Relaxed structures from a DFT study of Si in place of Al paired with C in place of N at the 180° domain wall on (21-30) in wurtzite AlN

They can include metastable forms and reference structures, such as a clean host or a free molecule. Learned potentials proposed many of the starting structures, and made any amorphous part.

The defect with the wall at one place (Al107CN107Si), relaxed in r2SCAN+rVV10:
216
Lattice="9.9454 0 0 0 8.2116 0 -0.0002 2.931 27.5021" pbc="T T T"
N 2.638 0.241 0.372
N 7.61 0.241 0.371
Al 4.552 0.254 0.381
Al 9.525 0.254 0.38
N 0.15 1.986 0.711
Al 2.065 1.972 0.717
N 5.123 1.986 0.713
Al 7.038 1.972 0.717
N 2.633 5.527 1.394
Al 4.553 5.531 1.406
N 7.605 5.527 1.394
Al 9.526 5.531 1.405
N 0.163 7.28 1.708
Al 2.05 7.274 1.702
N 5.136 7.28 1.709
Al 7.023 7.274 1.702
N 2.646 2.591 2.386
Al 4.537 2.589 2.385
N 7.619 2.591 2.386
Al 9.509 2.59 2.383
N 0.16 4.343 2.726
Al 2.052 4.347 2.722
N 5.133 4.343 2.728
Al 7.024 4.347 2.723
N 2.641 7.867 3.398
Al 4.538 7.869 3.406
N 7.614 7.867 3.398
Al 9.51 7.87 3.405
N 0.155 1.416 3.738
Al 2.053 1.413 3.742
N 5.127 1.416 3.74
Al 7.025 1.413 3.743
N 2.641 4.931 4.417
Al 4.538 4.931 4.424
N 7.613 4.931 4.418
Al 9.51 4.932 4.422
N 0.154 6.692 4.752
Al 2.053 6.692 4.753
N 5.127 6.691 4.754
Al 7.026 6.692 4.755
N 2.641 2 5.432
Al 4.538 1.999 5.437
N 7.612 2 5.433
Al 9.511 2.001 5.433
N 0.154 3.76 5.771
Al 2.052 3.759 5.773
N 5.127 3.759 5.775
Al 7.024 3.76 5.775
N 2.64 7.277 6.445
N 7.612 7.278 6.447
Al 9.51 7.278 6.45
Al 4.538 7.276 6.451
N 0.153 0.826 6.781
Al 2.051 0.825 6.786
N 5.125 0.824 6.788
Al 7.023 0.825 6.788
N 2.639 4.345 7.466
Al 4.538 4.344 7.472
N 7.612 4.345 7.467
Al 9.51 4.347 7.467
N 0.151 6.107 7.803
Al 2.047 6.105 7.8
N 5.126 6.105 7.804
Al 7.024 6.106 7.804
N 2.64 1.408 8.476
Al 4.537 1.409 8.485
N 7.608 1.41 8.479
Al 9.506 1.413 8.475
N 0.15 3.17 8.815
Al 2.048 3.164 8.813
N 5.126 3.168 8.824
Al 7.021 3.168 8.818
N 2.642 6.694 9.491
Al 4.532 6.689 9.502
N 7.614 6.692 9.498
Al 9.508 6.695 9.507
Al 2.04 8.448 9.832
N 5.125 8.444 9.843
Al 7.018 8.447 9.843
N 0.154 8.454 9.819
N 2.652 3.748 10.504
Al 4.536 3.757 10.524
N 7.613 3.76 10.515
Al 9.502 3.772 10.511
N 0.152 5.506 10.82
Al 2.069 5.496 10.81
N 5.107 5.508 10.83
Al 7.026 5.51 10.827
N 7.601 9.048 11.504
N 2.625 9.055 11.501
Al 4.533 9.053 11.521
Al 9.537 9.073 11.51
N 0.148 2.608 11.835
Al 2.058 2.572 11.832
Al 7.038 2.561 11.839
N 5.121 2.576 11.858
Al 0.269 6.082 12.614
N 2.196 6.056 12.594
Al 5.193 6.121 12.609
N 7.11 6.105 12.61
Al 2.634 7.831 12.927
N 4.582 7.842 12.964
Al 7.744 7.831 12.95
C 9.716 7.878 13.022
Al 0.251 3.143 13.62
N 2.167 3.157 13.63
Al 5.23 3.17 13.633
N 7.156 3.164 13.63
Al 2.766 4.904 13.927
Al 7.726 4.922 13.918
N 4.649 4.916 13.951
N 9.613 4.879 13.952
Si 0.288 8.442 14.616
Al 5.222 8.444 14.603
N 7.098 8.452 14.62
N 2.086 8.461 14.67
Al 7.722 1.972 14.943
N 9.656 1.9 14.978
Al 2.752 2.007 14.963
N 4.634 1.986 14.964
Al 0.275 5.52 15.608
N 2.166 5.518 15.628
Al 5.249 5.521 15.631
N 7.152 5.528 15.629
N 9.662 7.345 15.934
Al 2.754 7.265 15.991
N 4.641 7.276 15.975
Al 7.721 7.292 15.95
Al 5.249 2.581 16.647
N 7.152 2.582 16.641
Al 0.28 2.585 16.668
N 2.169 2.588 16.661
Al 2.761 4.349 16.985
N 4.661 4.343 16.985
Al 7.729 4.348 16.977
N 9.63 4.353 16.972
Al 0.281 7.882 17.676
N 2.171 7.867 17.675
Al 5.247 7.864 17.66
N 7.151 7.864 17.655
Al 2.766 9.626 18.01
N 4.662 9.623 18.004
Al 7.73 9.626 18.003
N 9.628 9.631 18.013
Al 0.274 4.934 18.674
N 2.171 4.934 18.679
Al 5.247 4.93 18.678
N 7.145 4.93 18.674
Al 2.763 6.691 19.025
N 4.66 6.691 19.017
Al 7.729 6.691 19.013
N 9.629 6.694 19.005
Al 0.274 10.215 19.705
N 2.171 10.212 19.7
Al 5.246 10.211 19.699
N 7.143 10.211 19.695
Al 2.759 3.76 20.035
N 4.657 3.759 20.032
Al 7.731 3.76 20.032
N 9.629 3.763 20.029
Al 0.27 7.278 20.709
N 2.168 7.278 20.712
Al 5.245 7.278 20.712
N 7.144 7.278 20.706
Al 2.758 9.037 21.054
N 4.655 9.037 21.051
Al 7.73 9.037 21.051
N 9.628 9.037 21.05
Al 0.27 4.346 21.727
N 2.168 4.346 21.725
Al 5.243 4.345 21.727
N 7.141 4.345 21.723
Al 2.756 6.104 22.068
N 4.654 6.104 22.064
Al 7.728 6.104 22.064
N 9.626 6.106 22.061
Al 0.267 9.623 22.748
N 2.166 9.624 22.745
Al 5.24 9.624 22.747
N 7.139 9.624 22.743
Al 2.756 3.173 23.079
N 4.652 3.173 23.079
Al 7.728 3.173 23.078
N 9.625 3.174 23.078
Al 0.267 6.691 23.757
N 2.165 6.689 23.758
Al 5.24 6.691 23.758
N 7.138 6.688 23.756
Al 2.755 8.447 24.096
N 4.652 8.449 24.099
Al 7.727 8.447 24.095
N 9.624 8.449 24.098
Al 0.267 3.757 24.778
N 2.159 3.762 24.77
Al 5.24 3.757 24.779
N 7.132 3.761 24.769
Al 2.755 5.515 25.117
N 4.646 5.514 25.11
Al 7.728 5.515 25.116
N 9.618 5.514 25.108
Al 0.269 9.042 25.8
N 2.155 9.036 25.788
Al 5.241 9.042 25.8
N 7.128 9.035 25.787
Al 2.738 10.785 26.096
N 4.658 10.789 26.102
Al 7.71 10.785 26.096
N 9.63 10.789 26.102
Al 0.252 6.132 26.783
N 2.168 6.119 26.784
Al 5.225 6.132 26.784
N 7.14 6.118 26.784
Al 2.738 7.85 27.121
N 4.653 7.863 27.125
Al 7.711 7.85 27.121
N 9.625 7.863 27.124

The defect with the wall at one place (Al107CN107Si), relaxed in r2SCAN+rVV10:
216
Lattice="9.9454 0 0 0 8.2116 0 -0.0002 2.931 27.5021" pbc="T T T"
N 2.638 0.241 0.372
N 7.61 0.241 0.372
Al 4.553 0.254 0.381
Al 9.525 0.254 0.381
N 0.15 1.986 0.712
Al 2.066 1.972 0.718
N 5.123 1.986 0.712
Al 7.039 1.972 0.716
N 2.633 5.528 1.395
Al 4.553 5.531 1.405
N 7.606 5.528 1.394
Al 9.526 5.531 1.405
N 0.163 7.281 1.709
Al 2.05 7.274 1.703
N 5.136 7.281 1.709
Al 7.023 7.274 1.702
N 2.646 2.591 2.388
Al 4.537 2.589 2.384
N 7.619 2.591 2.386
Al 9.51 2.59 2.384
N 0.16 4.343 2.727
Al 2.052 4.348 2.723
N 5.133 4.343 2.727
Al 7.025 4.347 2.721
N 2.641 7.867 3.4
Al 4.538 7.869 3.406
N 7.614 7.867 3.398
Al 9.511 7.869 3.407
N 0.155 1.416 3.74
Al 2.053 1.413 3.744
N 5.127 1.416 3.739
Al 7.025 1.413 3.742
N 2.641 4.931 4.418
Al 4.538 4.931 4.422
N 7.614 4.931 4.416
Al 9.51 4.932 4.422
N 0.154 6.692 4.755
Al 2.053 6.693 4.757
N 5.127 6.692 4.753
Al 7.026 6.692 4.754
N 2.64 2 5.435
Al 4.538 1.999 5.435
N 7.613 2 5.431
Al 9.511 2 5.436
N 0.154 3.76 5.772
Al 2.051 3.76 5.774
N 5.126 3.758 5.771
Al 7.024 3.759 5.771
N 7.612 7.277 6.447
N 2.639 7.278 6.45
Al 4.537 7.277 6.45
Al 9.51 7.279 6.453
N 0.153 0.826 6.787
Al 2.05 0.826 6.792
N 5.125 0.825 6.787
Al 7.023 0.825 6.785
N 2.639 4.346 7.466
Al 4.537 4.344 7.467
N 7.611 4.345 7.462
Al 9.509 4.347 7.466
N 0.151 6.106 7.807
Al 2.048 6.105 7.808
N 5.125 6.103 7.801
Al 7.024 6.104 7.804
N 2.637 1.412 8.486
Al 4.535 1.41 8.484
N 7.611 1.411 8.474
Al 9.511 1.412 8.484
N 0.152 3.174 8.815
Al 2.047 3.173 8.819
N 5.124 3.17 8.818
Al 7.021 3.168 8.812
N 2.635 6.688 9.501
Al 4.531 6.689 9.494
N 7.612 6.687 9.498
Al 9.511 6.696 9.507
Al 2.048 8.448 9.843
N 5.12 8.445 9.832
Al 7.014 8.445 9.823
N 0.153 8.455 9.837
N 2.642 3.76 10.514
Al 4.531 3.755 10.515
N 7.614 3.758 10.503
Al 9.507 3.763 10.51
N 5.125 5.51 10.841
Al 7.012 5.506 10.847
N 0.156 5.511 10.856
Al 2.048 5.517 10.865
N 2.663 9.03 11.54
Al 4.549 9.033 11.541
N 7.594 9.046 11.502
Al 9.488 9.053 11.541
N 0.144 2.593 11.833
Al 2.064 2.564 11.831
N 5.113 2.58 11.846
Al 7.03 2.571 11.823
N 2.663 6.12 12.532
Al 4.577 6.132 12.521
N 7.569 6.068 12.53
Al 9.498 6.101 12.539
Al 2.021 7.84 12.854
Al 7.11 7.842 12.86
N 5.154 7.859 12.865
C 0.06 7.884 12.977
Al 0.252 3.15 13.612
N 7.144 3.138 13.625
N 2.163 3.165 13.624
Al 5.224 3.169 13.62
Al 2.75 4.901 13.95
N 4.667 4.905 13.962
Al 7.694 4.875 13.96
N 9.602 4.858 13.978
Si 0.282 8.452 14.645
Al 5.242 8.453 14.633
N 2.097 8.476 14.702
N 7.137 8.452 14.651
Al 7.734 1.964 14.944
N 9.656 1.905 14.977
Al 2.755 2.006 14.958
N 4.634 1.984 14.956
Al 0.277 5.521 15.598
N 2.162 5.526 15.629
Al 5.248 5.521 15.623
N 7.144 5.527 15.638
N 9.661 7.341 15.936
Al 2.756 7.274 15.985
N 4.64 7.276 15.966
Al 7.733 7.285 15.953
Al 5.249 2.586 16.642
N 7.154 2.585 16.638
Al 0.283 2.592 16.669
N 2.171 2.596 16.658
N 4.66 4.346 16.983
Al 7.731 4.346 16.984
Al 2.762 4.353 16.987
N 9.632 4.359 16.975
Al 0.285 7.883 17.679
N 2.174 7.867 17.677
Al 5.25 7.863 17.659
N 7.152 7.861 17.656
Al 2.766 9.629 18.006
N 4.664 9.624 17.999
Al 7.731 9.625 18
N 9.63 9.632 18.01
Al 0.276 4.936 18.675
N 2.173 4.937 18.68
Al 5.247 4.931 18.677
N 7.146 4.931 18.677
Al 2.764 6.693 19.026
N 4.662 6.692 19.015
Al 7.73 6.691 19.015
N 9.629 6.696 19.007
Al 0.275 10.216 19.704
N 2.172 10.213 19.697
Al 5.247 10.211 19.696
N 7.144 10.211 19.693
Al 2.76 3.761 20.034
N 4.657 3.759 20.031
Al 7.732 3.759 20.033
N 9.63 3.764 20.03
Al 0.272 7.279 20.71
N 2.169 7.279 20.713
Al 5.246 7.279 20.711
N 7.144 7.278 20.708
N 4.657 9.038 21.049
N 9.629 9.039 21.05
Al 2.759 9.039 21.053
Al 7.731 9.038 21.05
Al 0.271 4.347 21.727
N 2.169 4.347 21.725
Al 5.243 4.345 21.727
N 7.141 4.346 21.723
Al 2.757 6.105 22.068
N 4.655 6.105 22.063
Al 7.729 6.105 22.065
N 9.627 6.106 22.061
Al 0.268 9.624 22.748
N 2.167 9.625 22.744
Al 5.241 9.624 22.746
N 7.14 9.624 22.742
Al 2.756 3.174 23.079
N 4.653 3.174 23.079
Al 7.729 3.173 23.078
N 9.626 3.174 23.078
Al 0.268 6.692 23.758
N 2.166 6.689 23.758
Al 5.241 6.691 23.758
N 7.139 6.689 23.756
Al 2.756 8.447 24.096
N 4.652 8.449 24.098
Al 7.728 8.447 24.095
N 9.625 8.45 24.098
Al 0.268 3.758 24.779
N 2.16 3.762 24.77
Al 5.241 3.758 24.779
N 7.133 3.762 24.769
Al 2.756 5.515 25.118
N 4.646 5.514 25.109
Al 7.728 5.515 25.116
N 9.619 5.514 25.109
Al 0.269 9.043 25.799
N 2.156 9.036 25.788
Al 5.242 9.043 25.799
N 7.129 9.036 25.787
Al 2.738 10.786 26.096
N 4.659 10.789 26.102
Al 7.711 10.786 26.096
N 9.631 10.789 26.102
Al 0.253 6.133 26.784
N 2.168 6.119 26.785
Al 5.225 6.133 26.784
N 7.141 6.119 26.784
Al 2.739 7.851 27.121
N 4.653 7.863 27.124
Al 7.711 7.851 27.12
N 9.626 7.863 27.124

The defect with the wall at one place (Al107CN107Si), relaxed in r2SCAN+rVV10:
216
Lattice="9.9454 0 0 0 8.2116 0 -0.0002 2.931 27.5021" pbc="T T T"
N 2.642 0.241 0.374
N 7.614 0.241 0.373
Al 4.556 0.254 0.382
Al 9.529 0.254 0.382
N 0.154 1.986 0.713
Al 2.069 1.972 0.719
N 5.127 1.986 0.713
Al 7.042 1.972 0.717
N 2.637 5.527 1.396
Al 4.557 5.531 1.407
N 7.609 5.527 1.395
Al 9.53 5.531 1.406
N 0.167 7.28 1.711
Al 2.054 7.274 1.704
N 5.14 7.28 1.71
Al 7.027 7.273 1.703
N 2.65 2.59 2.389
Al 4.541 2.589 2.385
N 7.623 2.59 2.387
Al 9.514 2.589 2.385
N 0.164 4.343 2.728
Al 2.056 4.347 2.724
N 5.137 4.342 2.728
Al 7.029 4.347 2.723
N 2.645 7.866 3.402
Al 4.542 7.869 3.408
N 7.618 7.866 3.4
Al 9.515 7.869 3.409
N 0.16 1.416 3.74
Al 2.057 1.413 3.745
N 5.132 1.415 3.74
Al 7.03 1.413 3.743
N 2.646 4.93 4.42
Al 4.542 4.931 4.424
N 7.618 4.93 4.418
Al 9.515 4.931 4.424
N 0.159 6.691 4.756
Al 2.058 6.691 4.758
N 5.131 6.691 4.755
Al 7.031 6.691 4.756
N 2.645 1.999 5.436
Al 4.543 1.999 5.436
N 7.618 2 5.432
Al 9.516 2 5.436
N 0.159 3.759 5.774
Al 2.057 3.759 5.777
N 5.131 3.758 5.774
Al 7.029 3.759 5.774
N 7.617 7.276 6.449
N 2.644 7.276 6.452
Al 4.542 7.276 6.453
Al 9.516 7.277 6.454
N 0.159 0.825 6.786
Al 2.056 0.825 6.792
N 5.13 0.824 6.787
Al 7.028 0.824 6.785
N 2.645 4.345 7.469
Al 4.542 4.343 7.47
N 7.617 4.344 7.466
Al 9.515 4.346 7.468
N 0.156 6.105 7.809
Al 2.054 6.104 7.811
N 5.131 6.103 7.805
Al 7.03 6.103 7.807
N 2.643 1.411 8.485
Al 4.54 1.408 8.482
N 7.617 1.41 8.473
Al 9.516 1.41 8.482
N 0.158 3.171 8.816
Al 2.055 3.171 8.824
N 5.13 3.167 8.821
Al 7.029 3.166 8.819
N 2.642 6.689 9.505
Al 4.539 6.687 9.501
N 7.617 6.688 9.5
Al 9.518 6.693 9.512
N 5.126 8.447 9.83
Al 7.02 8.449 9.824
N 0.159 8.456 9.834
Al 2.056 8.451 9.845
N 2.646 3.752 10.519
Al 4.541 3.754 10.513
N 7.616 3.751 10.51
Al 9.515 3.764 10.507
Al 7.02 5.505 10.843
N 0.16 5.512 10.86
Al 2.056 5.513 10.861
N 5.126 5.51 10.851
N 2.669 9.034 11.54
Al 4.56 9.024 11.539
Al 9.495 9.044 11.534
N 7.596 9.051 11.501
N 0.166 2.594 11.85
Al 2.054 2.571 11.868
N 5.136 2.582 11.874
Al 7.025 2.578 11.868
N 7.6 6.054 12.541
N 2.672 6.101 12.559
Al 4.56 6.107 12.556
Al 9.494 6.078 12.573
Al 2.026 7.845 12.848
N 5.155 7.846 12.86
Al 7.121 7.841 12.852
C 0.06 7.88 12.972
Al 4.548 3.19 13.537
Al 9.546 3.155 13.529
N 2.634 3.176 13.55
N 7.636 3.154 13.558
N 0.155 4.876 13.902
Al 2.07 4.914 13.872
N 5.133 4.912 13.894
Al 7.047 4.891 13.876
N 7.135 8.446 14.645
Si 0.283 8.458 14.638
Al 5.245 8.455 14.623
N 2.096 8.471 14.697
Al 7.717 1.944 14.977
N 9.668 1.892 14.994
Al 2.743 1.984 14.991
N 4.649 1.969 14.976
Al 0.261 5.535 15.644
N 2.174 5.534 15.658
Al 5.237 5.531 15.658
N 7.167 5.532 15.654
Al 7.738 7.281 15.949
N 9.661 7.347 15.936
Al 2.762 7.27 15.982
N 4.642 7.281 15.965
Al 5.251 2.586 16.637
N 7.149 2.588 16.643
Al 0.284 2.592 16.661
N 2.167 2.6 16.662
N 4.658 4.343 16.986
Al 7.733 4.348 16.978
Al 2.765 4.356 16.983
N 9.626 4.352 16.979
Al 0.288 7.889 17.68
N 2.177 7.873 17.676
Al 5.252 7.869 17.659
N 7.155 7.865 17.654
Al 2.769 9.631 18.011
N 4.665 9.628 18.002
Al 7.733 9.626 18.005
N 9.631 9.637 18.012
Al 0.278 4.935 18.679
N 2.174 4.936 18.681
Al 5.25 4.931 18.681
N 7.147 4.931 18.677
Al 2.764 6.694 19.023
N 4.663 6.694 19.013
Al 7.731 6.692 19.013
N 9.632 6.697 19.004
Al 0.276 10.218 19.705
N 2.174 10.215 19.7
Al 5.248 10.213 19.698
N 7.145 10.213 19.696
Al 2.762 3.763 20.036
N 4.659 3.761 20.033
Al 7.733 3.761 20.034
N 9.631 3.765 20.032
Al 0.273 7.28 20.71
N 2.171 7.28 20.713
Al 5.248 7.28 20.71
N 7.146 7.279 20.707
N 4.658 9.039 21.05
Al 2.761 9.04 21.054
Al 7.733 9.039 21.051
N 9.631 9.039 21.051
Al 0.273 4.348 21.729
N 2.171 4.348 21.727
Al 5.245 4.346 21.729
N 7.143 4.346 21.725
Al 2.759 6.106 22.068
N 4.657 6.106 22.063
Al 7.731 6.106 22.065
N 9.629 6.107 22.061
Al 0.271 9.625 22.749
N 2.17 9.625 22.745
Al 5.243 9.625 22.747
N 7.142 9.625 22.743
Al 2.759 3.174 23.081
N 4.656 3.174 23.08
Al 7.731 3.174 23.079
N 9.628 3.175 23.079
Al 0.27 6.693 23.758
N 2.168 6.69 23.759
Al 5.243 6.692 23.759
N 7.141 6.689 23.756
Al 2.758 8.448 24.097
N 4.655 8.45 24.099
Al 7.731 8.448 24.096
N 9.627 8.45 24.099
Al 0.271 3.758 24.78
N 2.163 3.762 24.771
Al 5.244 3.758 24.78
N 7.135 3.762 24.77
Al 2.758 5.516 25.118
N 4.649 5.515 25.11
Al 7.731 5.516 25.117
N 9.622 5.515 25.109
Al 0.272 9.043 25.801
N 2.159 9.036 25.789
Al 5.245 9.043 25.801
N 7.132 9.036 25.788
Al 2.741 10.786 26.098
N 4.662 10.789 26.104
Al 7.714 10.786 26.097
N 9.634 10.789 26.103
Al 0.256 6.133 26.785
N 2.172 6.119 26.786
Al 5.229 6.133 26.785
N 7.144 6.119 26.784
Al 2.742 7.851 27.123
N 4.657 7.863 27.126
Al 7.715 7.851 27.122
N 9.629 7.863 27.125

The defect with the wall at one place (Al107CN107Si), relaxed in r2SCAN+rVV10:
216
Lattice="9.9454 0 0 0 8.2116 0 -0.0002 2.931 27.5021" pbc="T T T"
N 2.64 0.242 0.373
N 7.614 0.242 0.373
Al 4.555 0.254 0.382
Al 9.528 0.254 0.381
N 0.154 1.987 0.713
Al 2.069 1.973 0.718
N 5.126 1.986 0.713
Al 7.042 1.973 0.718
N 2.637 5.528 1.396
Al 4.557 5.531 1.407
N 7.61 5.528 1.396
Al 9.53 5.531 1.406
N 0.168 7.281 1.71
Al 2.055 7.274 1.704
N 5.14 7.28 1.71
Al 7.027 7.274 1.704
N 2.651 2.59 2.389
Al 4.542 2.589 2.386
N 7.624 2.591 2.388
Al 9.515 2.589 2.386
N 0.166 4.343 2.728
Al 2.058 4.347 2.725
N 5.139 4.342 2.728
Al 7.031 4.347 2.724
N 2.648 7.866 3.401
Al 4.544 7.868 3.408
N 7.62 7.866 3.4
Al 9.518 7.869 3.408
N 0.162 1.416 3.74
Al 2.06 1.413 3.746
N 5.135 1.415 3.741
Al 7.033 1.413 3.744
N 2.649 4.93 4.42
Al 4.546 4.93 4.425
N 7.622 4.93 4.419
Al 9.519 4.931 4.425
N 0.163 6.691 4.756
Al 2.062 6.691 4.758
N 5.135 6.691 4.755
Al 7.035 6.691 4.756
N 2.65 1.998 5.436
Al 4.547 1.998 5.438
N 7.623 1.999 5.433
Al 9.521 1.999 5.437
N 0.164 3.758 5.774
Al 2.062 3.758 5.778
N 5.136 3.757 5.775
Al 7.035 3.758 5.775
N 7.623 7.276 6.449
N 2.65 7.275 6.451
Al 4.548 7.276 6.453
Al 9.521 7.277 6.454
N 0.165 0.825 6.787
Al 2.062 0.824 6.794
N 5.136 0.824 6.789
Al 7.035 0.824 6.788
N 2.651 4.343 7.47
Al 4.549 4.342 7.471
N 7.623 4.343 7.466
Al 9.522 4.345 7.47
N 0.164 6.104 7.808
Al 2.061 6.103 7.809
N 5.138 6.102 7.804
Al 7.037 6.103 7.806
N 2.651 1.409 8.486
Al 4.547 1.408 8.486
N 7.625 1.41 8.476
Al 9.524 1.409 8.484
N 0.166 3.169 8.819
Al 2.063 3.168 8.826
N 5.138 3.168 8.824
Al 7.036 3.167 8.819
N 2.651 6.686 9.501
Al 4.547 6.686 9.499
N 7.627 6.688 9.498
Al 9.528 6.691 9.51
Al 2.066 8.447 9.849
N 5.139 8.444 9.834
Al 7.035 8.448 9.828
N 0.168 8.453 9.835
N 2.652 3.752 10.521
Al 4.547 3.754 10.519
N 7.624 3.753 10.512
Al 9.526 3.758 10.512
Al 7.032 5.51 10.843
N 0.168 5.51 10.856
Al 2.064 5.516 10.86
N 5.139 5.514 10.85
N 2.678 9.025 11.537
Al 4.569 9.027 11.535
N 7.606 9.046 11.512
Al 9.516 9.036 11.538
N 0.168 2.592 11.861
Al 2.063 2.563 11.864
N 5.135 2.584 11.879
Al 7.028 2.58 11.857
N 7.609 6.072 12.543
N 2.682 6.095 12.552
Al 4.568 6.098 12.554
Al 9.512 6.075 12.567
Al 7.088 7.85 12.867
Al 2.058 7.855 12.91
N 5.187 7.854 12.898
C 0.122 7.872 12.99
Al 9.518 3.135 13.556
N 2.645 3.15 13.578
Al 4.537 3.165 13.573
N 7.636 3.155 13.563
N 0.155 4.863 13.894
Al 2.075 4.912 13.863
N 5.127 4.906 13.888
Al 7.044 4.903 13.864
N 2.698 8.467 14.574
Al 4.583 8.473 14.554
N 7.674 8.485 14.579
Si 9.487 8.462 14.556
N 0.11 1.892 14.926
Al 2.072 1.951 14.893
N 5.152 1.992 14.905
Al 7.049 2.003 14.899
Al 0.257 5.548 15.628
N 2.168 5.535 15.648
N 7.154 5.523 15.648
Al 5.234 5.523 15.654
Al 2.77 7.254 15.988
N 4.689 7.258 15.997
Al 7.691 7.252 16.008
N 9.623 7.327 15.952
Al 0.242 2.601 16.689
N 2.153 2.599 16.661
Al 5.232 2.598 16.681
N 7.156 2.601 16.679
Al 2.751 4.345 16.968
N 4.641 4.344 16.986
Al 7.733 4.348 16.98
N 9.619 4.366 16.974
Al 0.277 7.888 17.659
N 2.163 7.874 17.657
Al 5.243 7.871 17.667
N 7.135 7.877 17.674
Al 2.752 9.633 17.992
N 4.644 9.625 18.004
Al 7.727 9.634 18.008
N 9.617 9.63 18.013
Al 0.272 4.942 18.676
N 2.166 4.937 18.672
Al 5.238 4.938 18.681
N 7.137 4.94 18.676
Al 2.753 6.696 19.016
N 4.65 6.697 19.02
Al 7.726 6.696 19.023
N 9.625 6.703 19.001
Al 0.269 10.218 19.705
N 2.165 10.214 19.692
Al 5.237 10.214 19.701
N 7.134 10.215 19.7
Al 2.752 3.764 20.029
N 4.65 3.763 20.031
Al 7.723 3.765 20.032
N 9.623 3.767 20.027
Al 0.266 7.284 20.707
N 2.163 7.282 20.707
Al 5.238 7.281 20.714
N 7.138 7.283 20.712
Al 2.752 9.041 21.049
N 4.65 9.04 21.051
Al 7.724 9.043 21.054
N 9.623 9.042 21.05
Al 0.266 4.349 21.725
N 2.163 4.348 21.722
Al 5.238 4.348 21.727
N 7.136 4.349 21.724
Al 2.751 6.108 22.064
N 4.649 6.107 22.064
Al 7.725 6.108 22.067
N 9.623 6.109 22.059
Al 0.265 9.627 22.748
N 2.164 9.627 22.743
Al 5.237 9.627 22.748
N 7.136 9.627 22.746
Al 2.753 3.176 23.077
N 4.649 3.176 23.079
Al 7.725 3.176 23.079
N 9.622 3.177 23.077
Al 0.265 6.694 23.757
N 2.163 6.691 23.756
Al 5.238 6.693 23.759
N 7.136 6.691 23.758
Al 2.753 8.449 24.095
Al 7.726 8.449 24.097
N 4.65 8.451 24.099
N 9.623 8.451 24.098
Al 0.267 3.759 24.778
N 2.159 3.763 24.769
Al 5.239 3.759 24.779
N 7.131 3.764 24.77
Al 2.755 5.517 25.117
N 4.645 5.516 25.11
Al 7.728 5.517 25.117
N 9.618 5.516 25.108
Al 0.27 9.044 25.8
N 2.156 9.037 25.788
Al 5.242 9.044 25.8
N 7.129 9.037 25.789
Al 2.739 10.787 26.097
N 4.659 10.79 26.103
Al 7.712 10.787 26.097
N 9.632 10.79 26.102
Al 0.255 6.133 26.784
N 2.17 6.12 26.785
Al 5.227 6.133 26.785
N 7.142 6.12 26.785
Al 2.74 7.852 27.122
N 4.655 7.864 27.125
Al 7.713 7.852 27.122
N 9.628 7.864 27.125
